Relaxed point defects in In4Te3 (Pnnm)

Each is one defect in a periodic cell, named by the atoms that it adds and removes. Nearby atoms may have rearranged, and its site needn't be the most stable one. Unless it was free, the lattice is the bulk crystal's, which may come from another functional.

Te in place of one In atom (In47Te37, charge -3), loosely relaxed in r2SCAN+rVV10:
84
Lattice="-12.8379 0 0 0 0 -13.3631 0 -15.7131 0" pbc="T T T"
Te -4.416 -1.437 -13.36
In -2.059 -11.095 -13.348
Te -4.55 -6.676 -13.348
In -1.414 -6.679 -13.299
In -0.389 -2.918 -13.264
In -0.997 -0.211 -13.276
Te -11.342 -14.699 -12.741
In -8.434 -12.432 -11.25
In -7.784 -1.212 -11.267
In -5.212 -14.693 -11.186
In -4.452 -3.285 -11.199
Te -2.117 -14.454 -11.062
Te -11.003 -11.164 -11.081
In -6.136 -10.802 -11.115
Te -1.824 -9.299 -11.087
In -4.6 -8.468 -11.101
In -8.275 -7.269 -11.139
Te -11.035 -6.377 -11.145
In -6.715 -4.958 -11.142
Te -1.81 -4.337 -11.081
Te -10.808 -1.823 -11.018
In -11.033 -15.306 -9.263
In -12.503 -12.897 -9.134
In -10.852 -4.291 -9.119
Te -8.296 -14.278 -9
Te -4.664 -12.186 -8.901
In -1.961 -11.259 -8.902
Te -8.273 -9.063 -8.919
In -11.438 -8.918 -8.872
Te -4.554 -6.656 -8.885
Te -4.665 -1.53 -8.865
In -1.923 -0.562 -8.92
In -1.371 -6.684 -8.808
Te -8.115 -3.602 -8.849
In -0.406 -2.907 -8.694
Te -11.121 -11.476 -6.758
Te -11.018 -6.379 -6.797
Te -11.01 -1.145 -6.761
In -5.064 -14.609 -6.672
Te -1.908 -14.514 -6.653
In -8.458 -12.408 -6.74
In -6.112 -10.826 -6.689
Te -1.838 -9.353 -6.693
In -4.614 -8.47 -6.678
In -8.282 -7.289 -6.684
In -7.861 -1.141 -6.711
In -6.736 -4.991 -6.648
Te -1.79 -4.34 -6.575
In -4.435 -3.401 -6.647
In -11.514 -8.903 -4.655
In -10.859 -4.557 -4.582
Te -8.229 -14.257 -4.491
Te -4.639 -12.18 -4.458
Te -8.341 -9.107 -4.492
Te -8.191 -3.557 -4.472
In -10.988 -15.187 -4.441
In -12.517 -12.842 -4.413
In -1.969 -11.2 -4.446
Te -4.522 -6.674 -4.449
In -1.343 -6.715 -4.435
Te -4.644 -1.49 -4.438
In -1.883 -0.589 -4.413
In -0.127 -2.761 -4.193
Te -11.055 -1.349 -2.359
Te -10.957 -11.268 -2.33
Te -1.8 -9.279 -2.254
In -8.253 -7.303 -2.275
Te -11.015 -6.443 -2.318
In -6.718 -4.97 -2.284
Te -1.872 -14.456 -2.21
In -8.365 -12.446 -2.213
In -6.099 -10.787 -2.243
In -4.577 -8.452 -2.227
Te -1.785 -4.307 -2.199
In -4.457 -3.296 -2.159
In -8.007 -1.156 -2.155
In -5.065 -14.68 -2.113
Te -7.847 -14.241 -0.059
In -12.438 -12.359 -0.093
In -11.507 -8.831 -0.062
In -10.924 -4.546 -0.097
Te -8.206 -3.647 -0.054
Te -4.645 -12.172 -0.005
Te -8.329 -9.052 -0.014

Te in place of one In atom (In47Te37, charge +2, atomic moments summing to 0.6 μB), relaxed in r2SCAN+rVV10:
84
Lattice="-12.8379 0 0 0 0 -13.3631 0 -15.7131 0" pbc="T T T"
Te -4.777 -12.209 -13.359
In -1.367 -6.712 -13.359
Te -4.617 -1.502 -13.352
In -2.198 -11.064 -13.349
Te -4.51 -6.622 -13.349
In -0.312 -2.953 -13.35
In -1.864 -0.645 -13.334
Te -1.866 -14.45 -11.201
Te -11.175 -11.402 -11.191
In -5.076 -14.624 -11.115
In -8.433 -12.304 -11.125
In -6.108 -10.717 -11.103
Te -1.775 -9.308 -11.089
In -4.551 -8.403 -11.125
In -8.273 -7.279 -11.129
Te -11.035 -6.374 -11.125
In -6.737 -4.954 -11.134
Te -1.759 -4.345 -11.112
In -4.421 -3.359 -11.113
Te -10.979 -1.233 -11.107
In -7.789 -1.174 -11.108
In -10.962 -15.119 -8.9
Te -8.223 -14.21 -8.94
Te -4.679 -12.195 -8.924
In -2.031 -11.215 -8.899
Te -8.296 -9.087 -8.913
In -11.466 -8.957 -8.88
In -1.407 -6.72 -8.89
Te -4.534 -6.644 -8.878
In -10.835 -4.487 -8.926
Te -8.17 -3.55 -8.893
In -0.321 -2.897 -8.912
Te -4.574 -1.451 -8.907
In -1.81 -0.529 -8.92
In -12.572 -12.838 -8.833
In -5.094 -14.61 -6.67
Te -1.903 -14.466 -6.669
In -8.407 -12.358 -6.688
Te -11.083 -11.382 -6.668
In -6.087 -10.779 -6.672
Te -1.793 -9.365 -6.675
In -4.554 -8.455 -6.672
In -8.272 -7.306 -6.666
Te -11.04 -6.392 -6.697
In -6.706 -4.982 -6.693
Te -1.751 -4.294 -6.685
In -4.421 -3.322 -6.676
Te -10.938 -1.209 -6.694
In -7.791 -1.122 -6.695
In -10.961 -15.134 -4.474
Te -8.22 -14.226 -4.458
In -12.583 -12.86 -4.535
In -11.568 -8.889 -4.539
In -1.429 -6.704 -4.464
Te -4.554 -6.642 -4.464
In -10.82 -4.5 -4.467
Te -8.159 -3.541 -4.482
In -1.815 -0.563 -4.46
Te -4.676 -12.195 -4.427
In -2.029 -11.215 -4.444
Te -8.363 -9.107 -4.443
In -0.308 -2.917 -4.45
Te -4.589 -1.461 -4.429
Te -1.765 -9.313 -2.255
In -6.743 -4.958 -2.251
Te -10.952 -1.252 -2.279
In -7.757 -1.171 -2.273
In -5.013 -14.613 -2.221
In -8.385 -12.346 -2.248
Te -11.123 -11.448 -2.173
In -6.099 -10.707 -2.236
In -4.543 -8.394 -2.217
In -8.284 -7.284 -2.24
Te -11.039 -6.362 -2.249
Te -1.756 -4.336 -2.248
In -4.422 -3.367 -2.229
Te -1.815 -14.491 -2.144
Te -12.529 -12.894 -0.058
In -10.752 -15.301 -0.015
Te -8.144 -14.165 0.001
Te -8.318 -9.057 -0.002
In -11.476 -8.872 -0.016
In -10.824 -4.524 -0.003
Te -8.172 -3.545 -0.001

Te in place of one In atom (In47Te37, charge -2, atomic moments summing to 0.6 μB), relaxed in r2SCAN+rVV10:
84
Lattice="-12.8379 0 0 0 0 -13.3631 0 -15.7131 0" pbc="T T T"
In -1.16 -0.321 -13.354
In -2.06 -11.079 -13.35
Te -4.541 -6.675 -13.346
In -1.399 -6.705 -13.302
In -0.354 -2.969 -13.271
Te -11.417 -14.778 -12.805
In -5.181 -14.704 -11.238
In -8.436 -12.398 -11.227
In -6.703 -4.958 -11.15
In -4.436 -3.293 -11.196
In -7.796 -1.191 -11.241
Te -2.051 -14.456 -11.102
Te -11.026 -11.195 -11.095
In -6.123 -10.794 -11.115
Te -1.819 -9.302 -11.081
In -4.591 -8.46 -11.099
In -8.27 -7.265 -11.137
Te -11.024 -6.363 -11.135
Te -1.796 -4.354 -11.084
Te -10.816 -1.74 -10.975
In -11.01 -15.312 -9.102
In -12.485 -12.893 -9.098
In -10.841 -4.313 -9.073
Te -8.274 -14.28 -8.998
Te -4.657 -12.215 -8.921
In -1.962 -11.27 -8.903
Te -8.279 -9.052 -8.914
In -11.441 -8.914 -8.876
Te -4.559 -6.656 -8.878
Te -8.103 -3.577 -8.869
Te -4.64 -1.514 -8.886
In -1.901 -0.558 -8.933
In -1.39 -6.691 -8.804
In -0.395 -2.909 -8.738
Te -11.099 -11.465 -6.763
Te -11.017 -6.335 -6.778
In -5.055 -14.619 -6.677
Te -1.899 -14.517 -6.664
In -8.436 -12.419 -6.738
In -6.093 -10.844 -6.687
Te -1.833 -9.368 -6.693
In -4.607 -8.483 -6.679
In -8.284 -7.27 -6.681
In -6.728 -4.971 -6.668
In -4.421 -3.383 -6.654
Te -11.002 -1.189 -6.696
In -7.844 -1.137 -6.706
Te -1.773 -4.327 -6.583
In -11.526 -8.893 -4.65
Te -8.224 -14.265 -4.485
Te -4.639 -12.208 -4.451
Te -8.34 -9.102 -4.501
Te -4.539 -6.675 -4.457
In -10.843 -4.528 -4.545
Te -8.177 -3.535 -4.457
In -10.991 -15.16 -4.428
In -12.505 -12.811 -4.443
In -1.979 -11.207 -4.442
In -1.37 -6.713 -4.442
Te -4.646 -1.487 -4.437
In -1.892 -0.586 -4.426
In -0.159 -2.773 -4.194
Te -10.956 -11.255 -2.339
Te -1.799 -9.277 -2.261
In -8.247 -7.307 -2.278
Te -11.01 -6.438 -2.31
In -6.718 -4.968 -2.277
Te -11.072 -1.287 -2.309
Te -1.916 -14.454 -2.232
In -8.359 -12.411 -2.245
In -6.075 -10.786 -2.237
In -4.572 -8.441 -2.23
Te -1.777 -4.33 -2.2
In -4.445 -3.311 -2.174
In -8.017 -1.159 -2.167
In -5.116 -14.697 -2.097
Te -8.064 -14.239 -0.063
In -12.45 -12.365 -0.134
In -11.489 -8.835 -0.057
In -10.884 -4.562 -0.087
Te -4.651 -12.169 -0.002
Te -8.317 -9.051 -0.01
Te -8.196 -3.618 -0.047
Te -4.377 -1.444 -0.007
